Relaxed structures: Cmcm TiSi2(010) on P63/mmc Zr(10-10)

4 cells of TiSi2(010) on 3 of Zr(10-10), with [10-1] along [0001]; the film is strained by +2.6% and −3.2% in the plane and +0.2% along its normal. The learned potential PET-MAD placed the film on the substrate, for up to three pairs of terminations. DFT then relaxed up to 6 Å on each side of the interface, with the rest of the substrate held and the rest of the film rigid, and the same atoms of each slab alone.

The interface (32 Si, 16 Ti and 30 Zr atoms), relaxed in r2SCAN+rVV10:
78
Lattice="0 5.1401 0 -9.709 0 0 0 0 38.4" pbc="T T F"
Zr -6.489 3.857 6.656
Zr -3.252 3.857 6.656
Zr -0.016 3.857 6.656
Zr -8.104 1.286 7.542
Zr -4.868 1.286 7.542
Zr -1.632 1.286 7.542
Zr -8.098 3.86 9.342
Zr -4.862 3.86 9.342
Zr -1.626 3.86 9.342
Zr -6.48 1.29 10.251
Zr -3.243 1.29 10.251
Zr -0.007 1.29 10.251
Zr -6.473 3.855 12.108
Zr -3.236 3.855 12.108
Zr 0 3.855 12.108
Zr -8.091 1.285 13.042
Zr -4.854 1.285 13.042
Zr -1.618 1.285 13.042
Zr -1.618 3.854 14.902
Zr -8.052 3.85 15.049
Zr -4.893 3.857 15.048
Zr -3.226 1.289 15.667
Zr -0.009 1.276 15.667
Zr -6.472 1.283 15.851
Zr -0.055 3.845 17.751
Zr -3.185 3.856 17.752
Zr -1.618 1.28 18.346
Zr -6.473 3.85 18.318
Zr -8.292 1.275 18.378
Zr -4.653 1.285 18.378
Si -2.918 2.638 20.353
Si -0.313 2.636 20.354
Si -2.921 5.064 20.354
Si -0.316 5.061 20.353
Si -7.648 2.57 20.628
Si -5.298 2.576 20.633
Si -7.647 5.124 20.633
Si -5.296 5.13 20.628
Ti -1.617 1.28 22.343
Ti -4.032 3.85 22.528
Ti -8.912 3.85 22.529
Ti -6.472 1.28 22.64
Si -8.915 1.287 23.087
Si -4.029 1.273 23.087
Si -1.617 3.85 23.088
Si -6.472 3.85 23.163
Si -5.247 0.005 24.728
Si -0.409 0.001 24.687
Si -7.696 2.555 24.728
Si -2.825 2.558 24.687
Ti -5.258 2.565 25.298
Ti -0.404 2.565 25.298
Ti -7.685 5.135 25.298
Ti -2.831 5.135 25.298
Si -8.9 1.278 27.284
Si -6.471 1.281 27.281
Si -4.046 1.278 27.284
Si -1.617 1.281 27.281
Si -6.473 3.848 27.284
Si -1.619 3.848 27.284
Si -8.899 3.851 27.281
Si -4.044 3.851 27.281
Ti -7.688 2.562 29.239
Ti -2.833 2.562 29.239
Ti -5.261 5.132 29.239
Ti -0.406 5.132 29.239
Si -5.26 2.563 29.92
Si -0.406 2.563 29.92
Si -7.688 5.133 29.92
Si -2.833 5.133 29.92
Si -6.473 1.278 31.647
Si -1.619 1.278 31.647
Si -8.9 3.848 31.647
Si -4.046 3.848 31.647
Ti -8.9 1.277 31.834
Ti -4.046 1.277 31.834
Ti -6.473 3.847 31.834
Ti -1.619 3.847 31.834

The strained slab of Cmcm TiSi2(010) alone (32 Si and 16 Ti atoms), relaxed in r2SCAN+rVV10:
48
Lattice="0 5.1401 0 -9.709 0 0 0 0 25.6" pbc="T T F"
Si -7.685 2.566 7.048
Si -2.83 2.566 7.048
Si -5.258 5.137 7.048
Si -0.403 5.136 7.048
Si -5.258 2.566 7.103
Si -0.403 2.567 7.103
Si -7.685 5.137 7.103
Si -2.831 5.137 7.103
Ti -6.471 1.282 9.172
Ti -1.617 1.282 9.172
Ti -8.899 3.852 9.172
Ti -4.044 3.852 9.172
Si -8.899 1.282 9.629
Si -4.044 1.282 9.629
Si -6.471 3.852 9.629
Si -1.617 3.852 9.63
Si -7.685 2.567 11.272
Si -2.831 2.567 11.272
Si -5.258 5.137 11.272
Si -0.403 5.137 11.272
Ti -5.258 2.567 11.914
Ti -0.403 2.567 11.914
Ti -7.685 5.137 11.914
Ti -2.83 5.137 11.914
Si -8.9 1.281 13.9
Si -6.471 1.283 13.898
Si -4.046 1.281 13.9
Si -1.617 1.283 13.898
Si -8.898 3.853 13.898
Si -6.473 3.851 13.9
Si -4.044 3.853 13.898
Si -1.618 3.851 13.9
Ti -7.687 2.564 15.856
Ti -2.833 2.564 15.856
Ti -5.26 5.134 15.856
Ti -0.406 5.134 15.856
Si -5.26 2.565 16.537
Si -0.405 2.565 16.537
Si -7.687 5.135 16.537
Si -2.833 5.135 16.537
Si -6.473 1.28 18.264
Si -1.618 1.28 18.264
Si -8.9 3.85 18.264
Si -4.045 3.85 18.264
Ti -8.9 1.279 18.451
Ti -4.045 1.279 18.451
Ti -6.473 3.849 18.451
Ti -1.618 3.849 18.451

The interface (32 Si, 16 Ti and 30 Zr atoms), relaxed in r2SCAN+rVV10:
78
Lattice="0 5.1401 0 -9.709 0 0 0 0 40.32" pbc="T T F"
Zr -6.489 3.857 7.324
Zr -3.252 3.857 7.324
Zr -0.016 3.857 7.324
Zr -8.104 1.286 8.21
Zr -4.868 1.286 8.21
Zr -1.632 1.286 8.21
Zr -8.098 3.86 10.01
Zr -4.862 3.86 10.01
Zr -1.626 3.86 10.01
Zr -6.48 1.29 10.919
Zr -3.243 1.29 10.919
Zr -0.007 1.29 10.919
Zr -6.473 3.855 12.776
Zr -3.236 3.855 12.776
Zr 0 3.855 12.776
Zr -8.091 1.285 13.711
Zr -4.854 1.285 13.711
Zr -1.618 1.285 13.711
Zr -8.083 3.855 15.629
Zr -1.604 3.862 15.647
Zr -4.845 3.86 15.707
Zr -6.51 1.261 16.426
Zr -3.222 1.333 16.404
Zr -0.007 1.279 16.404
Zr -9.635 3.824 18.435
Zr -6.478 3.698 18.643
Zr -3.044 4.018 18.688
Zr -4.797 1.304 18.951
Zr -7.992 1.069 19.123
Zr -1.702 1.473 19.067
Si -8.353 2.958 20.781
Si -1.097 4.842 20.804
Si -6.04 0.011 20.952
Si -3.484 2.562 20.973
Ti -3.54 0.023 21.717
Ti -5.961 2.559 21.722
Ti -8.442 0.06 21.819
Ti -1.043 2.525 21.765
Si -7.174 1.304 23.728
Si -4.746 1.289 23.696
Si -2.318 1.282 23.708
Si -9.601 3.856 23.73
Si -7.173 3.861 23.708
Si -4.746 3.862 23.691
Si -2.317 3.857 23.691
Si -9.601 1.295 23.76
Ti -5.957 0.007 25.73
Ti -3.533 2.575 25.724
Ti -1.11 5.139 25.746
Ti -8.384 2.583 25.753
Si -8.387 0.006 26.318
Si -3.533 0.006 26.318
Si -5.96 2.576 26.318
Si -1.106 2.576 26.318
Si -7.171 1.29 27.904
Si -2.317 1.29 27.904
Si -9.599 3.86 27.904
Si -4.744 3.86 27.904
Ti -9.598 1.289 28.476
Ti -4.744 1.289 28.476
Ti -7.171 3.859 28.476
Ti -2.316 3.859 28.476
Si -8.382 0.006 30.489
Si -5.953 0.006 30.474
Si -3.527 0.006 30.489
Si -1.099 0.006 30.474
Si -8.381 2.576 30.474
Si -5.954 2.576 30.489
Si -3.526 2.576 30.474
Si -1.1 2.576 30.489
Ti -7.172 1.286 32.445
Ti -2.317 1.286 32.445
Ti -9.599 3.856 32.445
Ti -4.744 3.856 32.445
Si -9.599 1.285 33.055
Si -4.744 1.285 33.055
Si -7.171 3.855 33.055
Si -2.317 3.855 33.055

The strained slab of Cmcm TiSi2(010) alone (32 Si and 16 Ti atoms), relaxed in r2SCAN+rVV10:
48
Lattice="0 5.1401 0 -9.709 0 0 0 0 25.6" pbc="T T F"
Si -5.955 0.003 6.956
Si -1.101 0.002 6.956
Si -8.382 2.573 6.956
Si -3.528 2.572 6.956
Ti -8.382 0.003 7.431
Ti -3.528 0.003 7.431
Ti -5.955 2.573 7.431
Ti -1.101 2.573 7.431
Si -9.596 1.288 9.406
Si -7.169 1.289 9.406
Si -4.742 1.288 9.406
Si -2.314 1.288 9.406
Si -9.596 3.858 9.406
Si -7.168 3.858 9.406
Si -4.742 3.859 9.406
Si -2.314 3.858 9.406
Ti -5.955 0.004 11.407
Ti -1.101 0.004 11.407
Ti -8.382 2.574 11.407
Ti -3.528 2.574 11.407
Si -8.383 0.004 12.011
Si -3.528 0.004 12.011
Si -5.955 2.574 12.011
Si -1.101 2.574 12.011
Si -7.167 1.287 13.597
Si -2.312 1.287 13.597
Si -9.594 3.857 13.597
Si -4.739 3.857 13.597
Ti -9.593 1.286 14.169
Ti -4.739 1.286 14.169
Ti -7.166 3.856 14.169
Ti -2.312 3.856 14.169
Si -8.377 0.004 16.183
Si -5.949 0.004 16.168
Si -3.522 0.004 16.183
Si -1.094 0.004 16.168
Si -8.376 2.574 16.168
Si -5.95 2.574 16.183
Si -3.522 2.574 16.168
Si -1.095 2.574 16.183
Ti -7.167 1.284 18.139
Ti -2.312 1.284 18.139
Ti -9.594 3.854 18.139
Ti -4.74 3.854 18.139
Si -9.594 1.283 18.749
Si -4.74 1.283 18.749
Si -7.167 3.853 18.749
Si -2.312 3.853 18.749

The interface (32 Si, 16 Ti and 30 Zr atoms), relaxed in r2SCAN+rVV10:
78
Lattice="0 5.1401 0 -9.709 0 0 0 0 38.4" pbc="T T F"
Zr -6.489 3.857 6.572
Zr -3.252 3.857 6.572
Zr -0.016 3.857 6.572
Zr -8.104 1.286 7.458
Zr -4.868 1.286 7.458
Zr -1.632 1.286 7.458
Zr -8.098 3.86 9.258
Zr -4.862 3.86 9.258
Zr -1.626 3.86 9.258
Zr -6.48 1.29 10.167
Zr -3.243 1.29 10.167
Zr -0.007 1.29 10.167
Zr -6.473 3.855 12.024
Zr -3.236 3.855 12.024
Zr 0 3.855 12.024
Zr -8.091 1.285 12.959
Zr -4.854 1.285 12.959
Zr -1.618 1.285 12.959
Zr -4.891 3.808 14.801
Zr -1.649 3.844 14.822
Zr -8.118 3.829 14.88
Zr -6.461 1.245 15.696
Zr -0.044 1.231 15.703
Zr -3.262 1.255 15.671
Zr -3.35 3.883 17.536
Zr -0.11 3.633 17.74
Zr -6.521 3.898 17.679
Zr -8.148 1.07 18.369
Zr -1.738 0.927 18.475
Zr -4.915 1.696 18.474
Si -9.666 2.454 20.246
Ti -2.365 2.785 20.529
Ti -4.797 4.995 20.49
Ti -7.215 2.606 20.592
Ti -9.661 5.032 20.657
Si -7.216 0.016 20.949
Si -2.4 0.141 21.073
Si -4.772 2.499 21.082
Si -1.037 1.524 22.464
Si -8.493 3.756 22.512
Si -5.999 1.21 22.635
Si -3.588 3.894 22.627
Ti -8.4 1.233 23.318
Ti -3.543 1.322 23.26
Ti -6.025 3.814 23.265
Ti -1.173 3.98 23.296
Si -4.793 0.003 25.246
Si -2.35 2.61 25.249
Si -9.643 0.022 25.261
Si -2.359 0.049 25.269
Si -9.638 2.593 25.256
Si -7.219 2.557 25.257
Si -4.786 2.573 25.266
Si -7.22 5.124 25.269
Ti -6 1.3 27.262
Ti -1.146 1.3 27.262
Ti -8.428 3.87 27.262
Ti -3.573 3.87 27.262
Si -8.427 1.3 27.879
Si -3.573 1.3 27.879
Si -6 3.87 27.879
Si -1.145 3.87 27.879
Si -9.643 0.012 29.496
Si -4.789 0.012 29.496
Si -7.216 2.582 29.496
Si -2.362 2.582 29.496
Ti -7.215 0.01 30
Ti -2.36 0.01 30
Ti -9.642 2.58 30
Ti -4.787 2.58 30
Si -8.43 1.297 32.03
Si -5.999 1.291 32.017
Si -3.575 1.297 32.03
Si -1.144 1.291 32.017
Si -8.426 3.861 32.017
Si -6.002 3.867 32.03
Si -3.571 3.861 32.017
Si -1.148 3.867 32.03

The strained slab of Cmcm TiSi2(010) alone (32 Si and 16 Ti atoms), relaxed in r2SCAN+rVV10:
48
Lattice="0 5.1401 0 -9.709 0 0 0 0 25.6" pbc="T T F"
Si -7.286 5.078 6.653
Si -2.431 5.078 6.666
Ti -7.286 2.508 6.998
Ti -2.432 2.508 7
Ti -4.859 5.077 7.051
Ti -0.003 5.078 7.05
Si -4.86 2.507 7.505
Si -0.004 2.508 7.505
Si -6.192 1.111 8.905
Si -1.335 1.113 8.907
Si -8.382 3.902 8.906
Si -3.53 3.899 8.909
Ti -8.563 1.278 9.711
Ti -3.708 1.276 9.709
Ti -6.011 3.735 9.71
Ti -1.156 3.737 9.709
Si -7.287 2.506 11.665
Si -4.86 2.506 11.696
Si -2.433 2.506 11.664
Si -0.006 2.506 11.696
Si -7.287 5.076 11.68
Si -4.86 5.077 11.677
Si -2.433 5.076 11.68
Si -0.006 5.077 11.677
Ti -6.074 1.222 13.688
Ti -1.22 1.222 13.688
Ti -8.502 3.792 13.688
Ti -3.647 3.792 13.688
Si -8.501 1.222 14.305
Si -3.647 1.222 14.305
Si -6.074 3.792 14.305
Si -1.219 3.792 14.305
Si -7.29 2.504 15.922
Si -2.436 2.504 15.922
Si -4.863 5.074 15.922
Si -0.008 5.074 15.922
Ti -4.861 2.502 16.426
Ti -0.007 2.502 16.426
Ti -7.288 5.072 16.426
Ti -2.434 5.072 16.426
Si -6.073 1.213 18.443
Si -1.218 1.213 18.443
Si -8.5 3.783 18.443
Si -3.645 3.783 18.443
Si -8.503 1.218 18.456
Si -3.649 1.218 18.456
Si -6.076 3.789 18.456
Si -1.222 3.789 18.456
